Relaxed structures from a DFT study of a vacancy of Se beside a vacancy of Se in the same plane in free-standing monolayer 1T-PtSe2

They can include metastable forms and reference structures, such as a clean host or a free molecule. Learned potentials proposed many of the starting structures, and made any amorphous part.

A slab (Pt25Se48, charge -1, net moment 5 μB), relaxed in r2SCAN+rVV10:
73
Lattice="18.4222 0 0 -9.2111 15.9541 0 0 0 19" pbc="T T F"
Se -0.004 4.255 8.148
Se 3.783 4.319 8.117
Se 1.945 7.502 8.117
Se 12.755 7.533 8.141
Se 9.215 13.664 8.141
Se 16.663 0.979 8.221
Se 1.808 1.054 8.241
Se 5.522 1.067 8.2
Se 9.222 1.079 8.207
Se 12.927 1.084 8.205
Se 7.382 4.266 8.221
Se 11.054 4.271 8.225
Se 14.702 4.373 8.219
Se -1.869 7.424 8.241
Se 9.197 7.449 8.227
Se 5.547 7.46 8.214
Se -3.693 10.638 8.219
Se -0.001 10.634 8.2
Se 3.699 10.646 8.222
Se 7.363 10.626 8.227
Se 11.044 10.633 8.223
Se -5.532 13.822 8.218
Se -1.84 13.831 8.204
Se 1.859 13.832 8.207
Se 5.54 13.823 8.225
Pt 16.562 3.184 9.288
Pt 3.681 0.004 9.53
Pt 7.373 0.008 9.523
Pt 11.073 0.014 9.522
Pt 14.775 0.006 9.527
Pt 1.812 3.191 9.459
Pt 5.511 3.201 9.512
Pt 9.218 3.195 9.547
Pt 12.917 3.224 9.527
Pt -0.017 6.359 9.459
Pt 3.678 6.38 9.499
Pt 11.051 6.397 9.545
Pt -1.842 9.571 9.531
Pt 1.842 9.557 9.513
Pt 12.887 9.579 9.544
Pt -3.68 12.768 9.537
Pt 0.007 12.766 9.523
Pt 3.689 12.771 9.548
Pt 7.379 12.757 9.546
Pt 11.053 12.756 9.544
Pt -3.682 6.41 9.56
Pt 7.365 6.381 9.557
Pt 5.521 9.573 9.557
Pt 9.207 9.573 9.552
Pt -9.187 15.945 9.56
Se 3.629 2.155 10.808
Se 14.849 2.195 10.767
Se 1.791 5.29 10.771
Se -0.006 8.451 10.808
Se 0.014 14.901 10.84
Se 7.352 2.131 10.851
Se 11.079 2.131 10.855
Se 5.496 5.313 10.857
Se 9.22 5.315 10.883
Se 12.916 5.345 10.864
Se -3.671 8.5 10.859
Se 3.662 8.489 10.857
Se 7.363 8.508 10.88
Se 11.051 8.516 10.879
Se -5.512 11.71 10.878
Se -1.831 11.71 10.855
Se 1.835 11.687 10.852
Se 5.526 11.713 10.883
Se 9.214 11.698 10.879
Se -7.371 14.91 10.859
Se -3.672 14.899 10.855
Se 3.698 14.915 10.855
Se 7.401 14.899 10.864

A slab (Pt25Se48, charge -1, net moment 1 μB), relaxed in HSE06:
73
Lattice="18.4601 0 0 -9.23 15.9869 0 0 0 19" pbc="T T F"
Se -0.026 4.264 8.118
Se 3.789 4.33 8.119
Se 1.902 7.497 8.141
Se 1.8 1.043 8.225
Se 5.526 1.072 8.212
Se 9.237 1.084 8.226
Se 12.952 1.08 8.221
Se 7.398 4.273 8.25
Se 14.739 4.359 8.202
Se -1.882 7.463 8.192
Se 5.563 7.47 8.25
Se 12.864 7.494 8.226
Se -3.713 10.659 8.232
Se -0.002 10.661 8.199
Se 3.709 10.66 8.245
Se 9.223 13.705 8.188
Se -5.556 13.845 8.239
Se -1.853 13.86 8.217
Se 1.862 13.86 8.221
Se 16.696 1.024 8.269
Se 11.073 4.28 8.251
Se 9.223 7.457 8.278
Se 7.383 10.634 8.275
Se 11.068 10.638 8.27
Se 5.555 13.845 8.254
Pt 16.597 3.212 9.295
Pt 1.784 3.196 9.419
Pt -0.054 6.376 9.414
Pt 3.675 0.008 9.514
Pt 7.38 0.009 9.514
Pt 11.092 0.011 9.517
Pt 14.806 0.006 9.527
Pt 5.51 3.207 9.506
Pt 12.95 3.223 9.515
Pt -3.685 6.421 9.489
Pt 3.663 6.388 9.492
Pt -1.847 9.591 9.501
Pt 1.834 9.573 9.501
Pt -3.695 12.794 9.53
Pt 0.002 12.792 9.51
Pt 3.693 12.792 9.546
Pt 9.237 15.95 9.519
Pt 9.234 3.199 9.553
Pt 7.377 6.387 9.574
Pt 11.089 6.398 9.568
Pt -5.53 9.583 9.563
Pt 5.527 9.583 9.572
Pt 9.229 9.582 9.585
Pt 7.387 12.773 9.564
Pt 11.071 12.784 9.559
Se 14.875 2.199 10.747
Se 1.761 5.295 10.723
Se 7.36 2.131 10.827
Se 11.107 2.133 10.829
Se 3.61 2.163 10.764
Se 5.492 5.321 10.828
Se 12.976 5.337 10.844
Se -3.648 8.511 10.838
Se -0.023 8.468 10.768
Se 3.649 8.501 10.832
Se -1.836 11.727 10.816
Se 1.831 11.709 10.817
Se -7.383 14.938 10.839
Se -3.69 14.933 10.821
Se 0.007 14.929 10.809
Se 3.703 14.941 10.826
Se 7.409 14.926 10.847
Se 9.237 5.32 10.871
Se 7.37 8.518 10.882
Se 11.088 8.522 10.882
Se -5.523 11.727 10.854
Se 5.523 11.728 10.873
Se 9.231 11.719 10.878

A slab (Pt25Se48, charge -1, net moment 3 μB), relaxed in HSE06:
73
Lattice="18.4601 0 0 -9.23 15.9869 0 0 0 19" pbc="T T F"
Se 3.803 4.331 8.123
Se 1.961 7.524 8.122
Se 1.807 1.042 8.244
Se 5.531 1.067 8.218
Se 9.239 1.079 8.231
Se 12.951 1.082 8.232
Se -0.015 4.255 8.151
Se 7.402 4.273 8.246
Se -1.886 7.441 8.24
Se 5.565 7.476 8.238
Se 12.805 7.524 8.199
Se -3.708 10.653 8.248
Se -0.002 10.653 8.217
Se 3.71 10.669 8.246
Se 9.226 13.721 8.199
Se -5.551 13.845 8.249
Se -1.85 13.854 8.227
Se 1.862 13.858 8.231
Se 16.695 1.001 8.267
Se 11.074 4.28 8.256
Se 14.752 4.366 8.266
Se 9.219 7.466 8.264
Se 7.383 10.646 8.264
Se 11.066 10.652 8.268
Se 5.551 13.845 8.257
Pt 16.596 3.188 9.306
Pt 1.808 3.194 9.442
Pt -0.023 6.365 9.439
Pt 3.683 0.005 9.527
Pt 7.383 0.004 9.522
Pt 11.091 0.009 9.526
Pt 14.802 0.001 9.535
Pt 5.523 3.206 9.509
Pt 12.94 3.226 9.534
Pt 3.691 6.395 9.489
Pt 14.735 6.426 9.525
Pt -1.846 9.583 9.525
Pt 1.845 9.576 9.508
Pt -3.692 12.79 9.542
Pt 0.003 12.788 9.521
Pt 9.24 15.942 9.529
Pt 9.234 3.197 9.554
Pt 7.379 6.392 9.564
Pt 11.066 6.405 9.563
Pt 5.533 9.589 9.564
Pt 9.227 9.59 9.575
Pt 12.92 9.59 9.565
Pt 3.693 12.793 9.554
Pt 7.387 12.775 9.564
Pt 11.073 12.788 9.566
Se 1.795 5.302 10.723
Se 7.365 2.129 10.83
Se 11.098 2.131 10.838
Se 3.633 2.162 10.776
Se 14.872 2.192 10.753
Se 5.505 5.32 10.832
Se -0.005 8.461 10.774
Se 3.667 8.504 10.832
Se -1.834 11.726 10.831
Se 1.834 11.709 10.83
Se -3.684 14.93 10.832
Se 0.009 14.927 10.818
Se 3.702 14.941 10.839
Se 9.229 5.319 10.872
Se 12.936 5.349 10.855
Se -3.671 8.522 10.852
Se 7.373 8.52 10.872
Se 11.074 8.527 10.878
Se -5.526 11.731 10.864
Se 5.529 11.727 10.873
Se 9.23 11.721 10.878
Se -7.378 14.94 10.854
Se 7.407 14.922 10.856

A slab (Pt25Se48, charge -1, net moment 1 μB), relaxed in HSE06:
73
Lattice="18.4601 0 0 -9.23 15.9869 0 0 0 19" pbc="T T F"
Se -0.03 4.246 8.113
Se 3.772 4.312 8.125
Se 1.928 7.506 8.126
Se 1.821 1.03 8.21
Se 16.7 0.986 8.231
Se 5.536 1.068 8.205
Se 9.24 1.084 8.219
Se 12.952 1.084 8.215
Se 7.395 4.279 8.242
Se 11.072 4.289 8.248
Se 14.739 4.379 8.229
Se -1.889 7.457 8.21
Se 5.561 7.474 8.248
Se 12.841 7.512 8.221
Se -3.709 10.658 8.243
Se 0.001 10.656 8.205
Se 3.711 10.661 8.242
Se -5.547 13.841 8.242
Se 5.558 13.84 8.248
Se 9.234 13.755 8.217
Se -1.848 13.855 8.219
Se 1.866 13.856 8.219
Se 9.217 7.468 8.277
Se 7.384 10.642 8.277
Se 11.065 10.651 8.276
Pt 16.576 3.177 9.272
Pt 1.797 3.17 9.408
Pt -0.048 6.366 9.407
Pt 3.69 0.005 9.512
Pt 7.387 0.007 9.512
Pt 11.095 0.011 9.512
Pt 14.805 0.002 9.515
Pt 5.516 3.204 9.501
Pt 9.233 3.202 9.545
Pt 12.941 3.229 9.515
Pt -3.707 6.435 9.507
Pt 3.664 6.378 9.49
Pt -1.843 9.588 9.511
Pt 1.84 9.571 9.5
Pt -3.688 12.792 9.537
Pt 0.007 12.79 9.512
Pt 3.697 12.791 9.544
Pt -9.203 15.953 9.507
Pt 7.373 6.39 9.572
Pt 11.078 6.405 9.568
Pt -5.533 9.591 9.571
Pt 5.528 9.585 9.572
Pt 9.228 9.591 9.59
Pt -7.383 12.793 9.569
Pt 7.394 12.786 9.567
Se 14.867 2.189 10.73
Se 1.758 5.279 10.717
Se 7.364 2.132 10.82
Se 11.101 2.132 10.823
Se 3.623 2.157 10.761
Se 5.494 5.314 10.827
Se 12.957 5.342 10.849
Se -0.012 8.454 10.761
Se 3.657 8.496 10.827
Se -1.828 11.727 10.823
Se 1.836 11.707 10.819
Se -3.68 14.935 10.824
Se 0.014 14.929 10.807
Se 3.705 14.943 10.823
Se 7.413 14.944 10.848
Se 9.231 5.319 10.869
Se -3.656 8.526 10.851
Se 7.37 8.519 10.884
Se 11.082 8.527 10.887
Se -5.521 11.733 10.862
Se 5.53 11.73 10.869
Se 9.234 11.729 10.886
Se -7.367 14.951 10.85

A slab (Pt25Se48, charge -2, net moment 2 μB), relaxed in r2SCAN+rVV10:
73
Lattice="18.4222 0 0 -9.2111 15.9541 0 0 0 19" pbc="T T F"
Se -0.022 4.251 8.082
Se 3.785 4.328 8.092
Se 1.949 7.508 8.092
Se 1.804 1.045 8.181
Se 16.661 1.03 8.231
Se 5.523 1.075 8.183
Se 9.226 1.089 8.213
Se 12.933 1.093 8.221
Se 7.385 4.276 8.242
Se 11.057 4.277 8.247
Se 14.738 4.354 8.224
Se -1.883 7.433 8.178
Se 5.548 7.466 8.242
Se 12.762 7.519 8.164
Se -3.705 10.636 8.214
Se 0.002 10.639 8.182
Se 3.705 10.652 8.242
Se 9.203 13.683 8.165
Se -5.544 13.821 8.215
Se -1.844 13.834 8.195
Se 1.865 13.839 8.213
Se 5.542 13.832 8.25
Se 9.19 7.456 8.271
Se 7.361 10.625 8.272
Se 11.036 10.634 8.253
Pt -1.832 3.209 9.302
Pt 1.765 3.172 9.41
Pt -0.062 6.337 9.409
Pt 3.672 0.015 9.503
Pt 7.368 0.013 9.515
Pt 11.075 0.02 9.531
Pt 14.785 0.029 9.542
Pt 5.492 3.202 9.508
Pt 12.936 3.229 9.539
Pt -3.69 6.411 9.496
Pt 3.646 6.368 9.501
Pt 1.829 9.55 9.508
Pt -1.842 9.565 9.501
Pt -3.686 12.77 9.528
Pt 0.004 12.768 9.514
Pt -9.194 15.946 9.501
Pt 9.218 3.199 9.565
Pt 7.353 6.381 9.591
Pt 11.057 6.393 9.578
Pt -5.518 9.566 9.567
Pt 5.512 9.571 9.592
Pt 9.208 9.578 9.598
Pt -7.376 12.784 9.568
Pt 3.689 12.777 9.565
Pt 7.375 12.772 9.58
Se 1.74 5.267 10.737
Se 3.592 2.16 10.778
Se 14.867 2.211 10.799
Se -0.024 8.425 10.777
Se -1.832 11.703 10.837
Se -3.683 14.909 10.838
Se 0.007 14.902 10.836
Se 7.34 2.129 10.852
Se 11.086 2.135 10.869
Se 5.465 5.301 10.864
Se 9.217 5.308 10.914
Se 12.947 5.349 10.869
Se -3.644 8.493 10.856
Se 3.632 8.476 10.865
Se 7.352 8.507 10.918
Se 11.066 8.514 10.906
Se -5.51 11.715 10.88
Se 1.823 11.686 10.851
Se 5.514 11.721 10.915
Se 9.216 11.718 10.907
Se -7.368 14.942 10.858
Se 3.701 14.927 10.869
Se 7.414 14.931 10.871

A slab (Pt25Se48, charge -2), relaxed in r2SCAN+rVV10:
73
Lattice="18.4222 0 0 -9.2111 15.9541 0 0 0 19" pbc="T T F"
Se 0.019 4.283 8.058
Se 12.733 7.526 8.137
Se 9.188 13.671 8.138
Se 1.806 1.056 8.163
Se 5.528 1.086 8.195
Se 9.232 1.097 8.237
Se 12.943 1.106 8.246
Se 16.655 1.067 8.224
Se 3.734 4.306 8.154
Se 14.76 4.342 8.225
Se -1.88 7.444 8.163
Se 1.902 7.489 8.152
Se -3.705 10.643 8.198
Se 11.017 10.628 8.235
Se 0.008 10.65 8.195
Se -5.545 13.828 8.198
Se -1.836 13.846 8.2
Se 1.869 13.853 8.237
Se 7.383 4.277 8.279
Se 11.062 4.271 8.273
Se 5.538 7.467 8.29
Se 9.179 7.452 8.288
Se 7.348 10.627 8.288
Se 3.7 10.661 8.279
Se 5.535 13.85 8.273
Pt -1.742 3.264 9.306
Pt 1.753 3.182 9.409
Pt -0.066 6.334 9.41
Pt 0.022 0.005 9.483
Pt 3.667 0.017 9.495
Pt 7.369 0.02 9.529
Pt 5.48 3.2 9.539
Pt -3.683 6.424 9.482
Pt 3.625 6.362 9.544
Pt -5.518 9.566 9.548
Pt -1.848 9.573 9.496
Pt 1.815 9.552 9.539
Pt -7.384 12.794 9.547
Pt -3.69 12.776 9.516
Pt 0.004 12.778 9.529
Pt 11.083 0.033 9.554
Pt 14.802 0.059 9.558
Pt 9.223 3.204 9.594
Pt 12.964 3.239 9.559
Pt 7.353 6.383 9.623
Pt 11.058 6.399 9.584
Pt 5.508 9.581 9.623
Pt 9.201 9.581 9.604
Pt 3.69 12.791 9.593
Pt 7.375 12.78 9.584
Se 3.571 2.144 10.798
Se 14.919 2.247 10.819
Se 1.715 5.261 10.768
Se -0.053 8.427 10.799
Se -3.65 8.492 10.835
Se -1.844 11.708 10.835
Se -7.382 14.948 10.833
Se -3.694 14.91 10.834
Se 7.339 2.132 10.873
Se 11.101 2.149 10.891
Se 5.451 5.298 10.899
Se 9.227 5.319 10.941
Se 12.964 5.37 10.866
Se 3.618 8.477 10.899
Se 7.354 8.515 10.942
Se 11.072 8.525 10.898
Se -5.518 11.718 10.857
Se 1.82 11.696 10.873
Se 5.523 11.737 10.939
Se 9.222 11.728 10.899
Se 0.007 14.911 10.854
Se 3.715 14.946 10.889
Se 7.435 14.946 10.867

A slab (Pt25Se48, charge -2, net moment 4 μB), relaxed in r2SCAN+rVV10:
73
Lattice="18.4222 0 0 -9.2111 15.9541 0 0 0 19" pbc="T T F"
Se -0.002 4.251 8.091
Se 3.797 4.324 8.097
Se 1.953 7.51 8.096
Se 12.738 7.543 8.148
Se 1.814 1.028 8.211
Se 16.711 0.973 8.236
Se 5.525 1.07 8.188
Se 9.226 1.089 8.198
Se 12.94 1.091 8.195
Se 7.379 4.275 8.231
Se 11.038 4.289 8.226
Se 14.677 4.428 8.185
Se -1.886 7.438 8.196
Se 5.538 7.459 8.236
Se -3.704 10.638 8.219
Se 0.004 10.637 8.183
Se 3.705 10.647 8.234
Se 11.033 10.631 8.249
Se 9.215 13.656 8.163
Se -5.536 13.813 8.225
Se -1.839 13.831 8.193
Se 1.87 13.834 8.199
Se 5.551 13.815 8.24
Se 9.185 7.454 8.255
Se 7.358 10.624 8.261
Pt 16.551 3.204 9.209
Pt 1.794 3.174 9.415
Pt -0.045 6.346 9.408
Pt 3.685 0.003 9.52
Pt 7.377 0.01 9.512
Pt 11.081 0.021 9.51
Pt 14.791 0.016 9.523
Pt 5.504 3.198 9.51
Pt 12.92 3.238 9.508
Pt -3.693 6.433 9.533
Pt 3.658 6.37 9.5
Pt -1.842 9.571 9.51
Pt 1.833 9.553 9.508
Pt -3.676 12.769 9.536
Pt 0.011 12.768 9.51
Pt 9.215 3.199 9.55
Pt 7.353 6.379 9.58
Pt 11.046 6.401 9.561
Pt -5.533 9.582 9.562
Pt 5.512 9.569 9.583
Pt 9.203 9.573 9.587
Pt -7.365 12.757 9.569
Pt 3.692 12.774 9.555
Pt 7.38 12.759 9.574
Pt -9.168 15.922 9.556
Se 14.873 2.228 10.713
Se 1.749 5.268 10.732
Se 11.087 2.132 10.847
Se 3.611 2.153 10.788
Se -0.02 8.432 10.78
Se -1.821 11.709 10.844
Se 1.827 11.688 10.849
Se -3.662 14.904 10.848
Se 0.02 14.905 10.827
Se 7.348 2.124 10.851
Se 5.474 5.299 10.865
Se 9.215 5.308 10.899
Se 12.926 5.35 10.855
Se -3.653 8.514 10.868
Se 3.637 8.478 10.865
Se 7.352 8.503 10.909
Se 11.057 8.517 10.9
Se -5.498 11.716 10.894
Se 5.516 11.715 10.906
Se 9.219 11.703 10.908
Se -7.341 14.912 10.884
Se 3.701 14.928 10.851
Se 7.407 14.91 10.875

A slab (Pt25Se48, charge -2, net moment 2 μB), relaxed in HSE06:
73
Lattice="18.4601 0 0 -9.23 15.9869 0 0 0 19" pbc="T T F"
Se -0.032 4.256 8.1
Se 3.805 4.334 8.103
Se 1.947 7.521 8.112
Se 1.808 1.025 8.227
Se 5.532 1.07 8.208
Se 9.241 1.089 8.218
Se 12.96 1.089 8.217
Se 14.719 4.423 8.235
Se -1.903 7.462 8.224
Se 12.791 7.542 8.208
Se -0.001 10.658 8.203
Se 3.715 10.659 8.247
Se 9.237 13.636 8.166
Se -1.85 13.857 8.216
Se 1.87 13.858 8.213
Se 16.736 0.964 8.257
Se 7.397 4.278 8.252
Se 11.062 4.294 8.258
Se 5.564 7.473 8.252
Se 9.208 7.466 8.288
Se 7.38 10.626 8.285
Se 11.062 10.64 8.284
Se -3.715 10.656 8.257
Se -5.551 13.837 8.255
Se 5.564 13.831 8.253
Pt 16.563 3.182 9.229
Pt 1.784 3.18 9.402
Pt -0.046 6.37 9.402
Pt 3.684 0.004 9.519
Pt 7.386 0.009 9.51
Pt 11.099 0.014 9.507
Pt 5.51 3.204 9.503
Pt 12.943 3.236 9.519
Pt 3.667 6.385 9.486
Pt -3.726 6.457 9.53
Pt -1.844 9.592 9.521
Pt 1.84 9.574 9.499
Pt -3.688 12.794 9.545
Pt 0.008 12.793 9.507
Pt 3.698 12.791 9.545
Pt -9.196 15.935 9.539
Pt 5.586 15.984 9.517
Pt 9.231 3.2 9.555
Pt 7.368 6.387 9.582
Pt 11.068 6.407 9.58
Pt -5.534 9.592 9.59
Pt 5.526 9.581 9.581
Pt 9.225 9.586 9.6
Pt -7.38 12.784 9.582
Pt 7.392 12.768 9.571
Se 14.882 2.196 10.704
Se 1.76 5.285 10.7
Se 7.359 2.126 10.827
Se 11.102 2.126 10.829
Se 3.611 2.162 10.756
Se 5.483 5.31 10.833
Se -0.01 8.455 10.759
Se 3.644 8.495 10.836
Se -1.822 11.736 10.829
Se 1.831 11.71 10.82
Se -3.674 14.937 10.828
Se 0.016 14.931 10.802
Se 3.702 14.943 10.822
Se 7.417 14.921 10.843
Se 9.224 5.313 10.885
Se 12.946 5.348 10.854
Se -3.65 8.54 10.875
Se 7.364 8.515 10.895
Se 11.081 8.527 10.9
Se -5.51 11.738 10.886
Se 5.518 11.729 10.882
Se 9.233 11.724 10.892
Se -7.36 14.937 10.859

A slab (Pt25Se48, charge -2), relaxed in HSE06:
73
Lattice="18.4601 0 0 -9.23 15.9869 0 0 0 19" pbc="T T F"
Se 0.014 4.272 8.085
Se 1.81 1.047 8.189
Se 5.539 1.074 8.207
Se 9.252 1.085 8.244
Se 16.685 1.057 8.247
Se 3.753 4.306 8.16
Se 14.793 4.331 8.245
Se -1.881 7.44 8.187
Se 1.913 7.494 8.161
Se 12.753 7.538 8.155
Se -3.715 10.648 8.218
Se 0.007 10.655 8.208
Se 9.213 13.662 8.151
Se -5.558 13.841 8.218
Se -1.842 13.858 8.212
Se 1.873 13.865 8.245
Se 12.966 1.092 8.257
Se 7.401 4.274 8.286
Se 11.087 4.27 8.284
Se 5.559 7.473 8.298
Se 9.198 7.457 8.304
Se 7.365 10.632 8.305
Se 11.038 10.636 8.255
Se 3.71 10.668 8.288
Se 5.55 13.862 8.285
Pt -1.754 3.252 9.316
Pt 1.77 3.184 9.411
Pt -0.051 6.336 9.411
Pt 3.675 0.004 9.491
Pt 7.385 0.005 9.516
Pt 11.104 0.017 9.542
Pt 5.499 3.194 9.527
Pt -3.701 6.422 9.474
Pt 3.645 6.368 9.53
Pt -1.851 9.576 9.492
Pt 1.823 9.562 9.528
Pt 12.928 9.576 9.549
Pt -3.696 12.788 9.511
Pt 0.004 12.788 9.517
Pt 11.064 12.802 9.548
Pt -9.211 15.967 9.475
Pt 14.828 0.039 9.552
Pt 9.243 3.197 9.579
Pt 12.985 3.23 9.551
Pt 7.372 6.384 9.612
Pt 11.075 6.401 9.577
Pt 5.522 9.587 9.614
Pt 9.22 9.587 9.601
Pt 3.698 12.802 9.581
Pt 7.388 12.785 9.578
Se 1.746 5.273 10.74
Se 3.594 2.137 10.771
Se 7.359 2.122 10.838
Se 14.934 2.228 10.792
Se 12.978 5.365 10.838
Se -0.045 8.439 10.771
Se -3.661 8.498 10.808
Se -5.524 11.732 10.837
Se -1.845 11.718 10.805
Se 1.824 11.708 10.839
Se -3.697 14.926 10.805
Se 0.007 14.926 10.819
Se -7.394 14.961 10.807
Se 7.444 14.952 10.837
Se 11.12 2.137 10.856
Se 5.472 5.298 10.864
Se 9.243 5.312 10.909
Se 3.631 8.486 10.865
Se 7.369 8.518 10.915
Se 11.092 8.528 10.875
Se 5.529 11.744 10.91
Se 9.239 11.737 10.875
Se 3.718 14.958 10.856

A slab (Pt25Se48, charge -2, net moment 4 μB), relaxed in HSE06:
73
Lattice="18.4601 0 0 -9.23 15.9869 0 0 0 19" pbc="T T F"
Se -0.012 4.255 8.102
Se 3.813 4.333 8.102
Se 1.966 7.531 8.102
Se 16.756 0.917 8.248
Se 1.811 1.014 8.245
Se 5.532 1.066 8.208
Se 9.241 1.09 8.209
Se 12.964 1.09 8.206
Se 7.397 4.281 8.245
Se 11.053 4.303 8.25
Se 14.702 4.464 8.238
Se -1.908 7.456 8.242
Se 5.564 7.477 8.243
Se 12.752 7.568 8.187
Se -0.003 10.653 8.207
Se 3.713 10.662 8.245
Se 9.238 13.658 8.19
Se -1.849 13.854 8.215
Se 1.872 13.854 8.209
Se 9.205 7.47 8.278
Se 7.378 10.635 8.28
Se 11.057 10.649 8.287
Se -3.718 10.658 8.261
Se -5.551 13.834 8.262
Se 5.561 13.819 8.253
Pt 16.554 3.168 9.156
Pt 1.805 3.184 9.401
Pt -0.033 6.365 9.4
Pt 3.691 -0.001 9.53
Pt 7.39 0.007 9.507
Pt 11.1 0.015 9.497
Pt 5.52 3.203 9.501
Pt 9.23 3.201 9.546
Pt 12.935 3.244 9.507
Pt 3.681 6.389 9.478
Pt -1.848 9.592 9.527
Pt 1.841 9.574 9.5
Pt -3.684 12.794 9.549
Pt 0.009 12.792 9.506
Pt 3.695 12.79 9.547
Pt 5.585 15.978 9.51
Pt 7.37 6.39 9.574
Pt 11.057 6.414 9.571
Pt -3.731 6.468 9.565
Pt 5.526 9.584 9.575
Pt 9.22 9.587 9.595
Pt 12.91 9.606 9.585
Pt 7.39 12.765 9.574
Pt 11.082 12.773 9.587
Pt -9.186 15.918 9.571
Se 14.893 2.207 10.653
Se 1.776 5.289 10.686
Se 7.363 2.124 10.823
Se 11.1 2.125 10.818
Se 3.626 2.162 10.76
Se 5.489 5.31 10.831
Se -0.008 8.453 10.758
Se 3.651 8.495 10.831
Se -1.819 11.74 10.832
Se 1.828 11.71 10.823
Se -3.664 14.936 10.833
Se 0.02 14.933 10.797
Se 3.697 14.947 10.819
Se 9.222 5.311 10.88
Se 12.926 5.353 10.85
Se 7.362 8.515 10.888
Se 11.072 8.532 10.897
Se -3.668 8.559 10.88
Se -5.506 11.742 10.895
Se 5.518 11.727 10.882
Se 9.232 11.718 10.898
Se -7.343 14.926 10.883
Se 7.406 14.915 10.854

A slab (Pt25Se48, charge -2), relaxed in HSE06:
73
Lattice="18.4601 0 0 -9.23 15.9869 0 0 0 19" pbc="T T F"
Se -0.019 4.253 8.105
Se 3.802 4.331 8.11
Se 1.959 7.523 8.11
Se 1.808 1.033 8.218
Se 16.709 0.993 8.245
Se 5.532 1.069 8.208
Se 9.241 1.085 8.226
Se 12.956 1.087 8.227
Se 14.752 4.383 8.247
Se -1.895 7.445 8.218
Se 12.756 7.552 8.176
Se -3.717 10.652 8.247
Se -0.002 10.653 8.208
Se 9.226 13.667 8.175
Se -5.556 13.838 8.247
Se -1.851 13.854 8.217
Se 1.867 13.857 8.225
Se 7.4 4.278 8.258
Se 11.069 4.287 8.263
Se 5.565 7.477 8.256
Se 9.206 7.466 8.288
Se 7.376 10.635 8.287
Se 11.056 10.647 8.279
Se 3.712 10.665 8.257
Se 5.554 13.839 8.261
Pt 16.61 3.194 9.277
Pt 1.786 3.182 9.409
Pt -0.044 6.353 9.409
Pt 3.68 0.005 9.513
Pt 7.383 0.006 9.513
Pt 11.096 0.013 9.519
Pt 14.812 0.009 9.526
Pt 5.512 3.202 9.507
Pt 12.952 3.232 9.527
Pt -3.711 6.43 9.522
Pt 3.672 6.384 9.49
Pt -1.849 9.581 9.513
Pt 1.836 9.568 9.506
Pt -3.693 12.79 9.537
Pt 0.003 12.788 9.513
Pt -9.21 15.954 9.521
Pt 9.234 3.198 9.559
Pt 7.37 6.388 9.586
Pt 11.066 6.405 9.576
Pt 5.524 9.584 9.585
Pt 9.223 9.589 9.597
Pt 12.919 9.59 9.575
Pt 3.694 12.794 9.558
Pt 7.387 12.777 9.574
Pt 11.072 12.79 9.574
Se 14.89 2.202 10.736
Se 1.769 5.286 10.707
Se 7.36 2.124 10.829
Se 11.104 2.129 10.836
Se 3.613 2.158 10.76
Se 5.484 5.307 10.839
Se 12.95 5.352 10.845
Se -0.018 8.447 10.76
Se -3.664 8.522 10.847
Se 3.645 8.493 10.838
Se -1.832 11.727 10.823
Se 1.827 11.708 10.828
Se -7.376 14.949 10.847
Se -3.683 14.933 10.824
Se 0.01 14.928 10.809
Se 3.703 14.948 10.835
Se 7.417 14.935 10.843
Se 9.227 5.311 10.89
Se 7.365 8.516 10.895
Se 11.079 8.527 10.89
Se -5.517 11.737 10.875
Se 5.52 11.732 10.889
Se 9.231 11.728 10.889

A slab (Pt25Se48, charge +2), relaxed in rev-vdW-DF2:
73
Lattice="18.5935 0 0 -9.2967 16.1024 0 0 0 19" pbc="T T F"
Se 0.031 4.311 8.087
Se 1.865 1.047 8.163
Se 16.81 1.034 8.206
Se 5.583 1.076 8.221
Se 9.308 1.083 8.243
Se 13.043 1.087 8.205
Se 3.7 4.283 8.241
Se 11.153 4.299 8.233
Se 14.878 4.376 8.202
Se -1.878 7.532 8.158
Se 1.841 7.506 8.238
Se 13.015 7.512 8.245
Se -3.72 10.74 8.21
Se 0.006 10.74 8.218
Se 11.145 10.729 8.24
Se -5.575 13.952 8.213
Se -1.85 13.961 8.238
Se 1.874 13.96 8.243
Se 5.582 13.95 8.235
Se 9.294 13.957 8.249
Se 7.426 4.292 8.26
Se 5.55 7.498 8.275
Se 9.28 7.503 8.258
Se 3.713 10.728 8.259
Se 7.42 10.728 8.258
Pt -1.825 3.242 9.253
Pt 1.813 3.185 9.44
Pt -0.051 6.417 9.436
Pt 0.031 0.005 9.501
Pt 14.919 0.012 9.52
Pt 13.048 3.252 9.518
Pt -3.699 6.464 9.494
Pt -1.862 9.664 9.523
Pt 13.017 9.65 9.543
Pt -3.717 12.883 9.547
Pt 11.146 12.889 9.546
Pt -5.577 16.098 9.527
Pt 7.443 0.005 9.558
Pt 11.182 0.015 9.551
Pt 5.544 3.219 9.559
Pt 9.301 3.222 9.576
Pt 3.671 6.414 9.564
Pt 7.42 6.43 9.597
Pt 11.171 6.448 9.561
Pt 1.842 9.634 9.555
Pt 5.561 9.653 9.596
Pt 9.291 9.658 9.58
Pt 0.008 12.884 9.557
Pt 3.723 12.886 9.577
Pt 7.451 12.891 9.564
Se 15.036 2.241 10.734
Se 3.625 2.139 10.848
Se 1.709 5.283 10.813
Se -0.053 8.511 10.843
Se 7.416 2.157 10.881
Se 11.205 2.169 10.865
Se 5.534 5.36 10.906
Se 9.313 5.378 10.894
Se 13.08 5.384 10.876
Se -3.687 8.568 10.869
Se 3.69 8.555 10.905
Se 7.433 8.585 10.913
Se 11.16 8.59 10.901
Se -5.586 11.803 10.857
Se -1.859 11.801 10.872
Se 1.857 11.784 10.88
Se 5.595 11.817 10.895
Se 9.301 11.809 10.903
Se -3.724 15.032 10.874
Se 0.02 15.04 10.878
Se -7.438 15.064 10.874
Se 3.762 15.061 10.866
Se 7.484 15.076 10.881
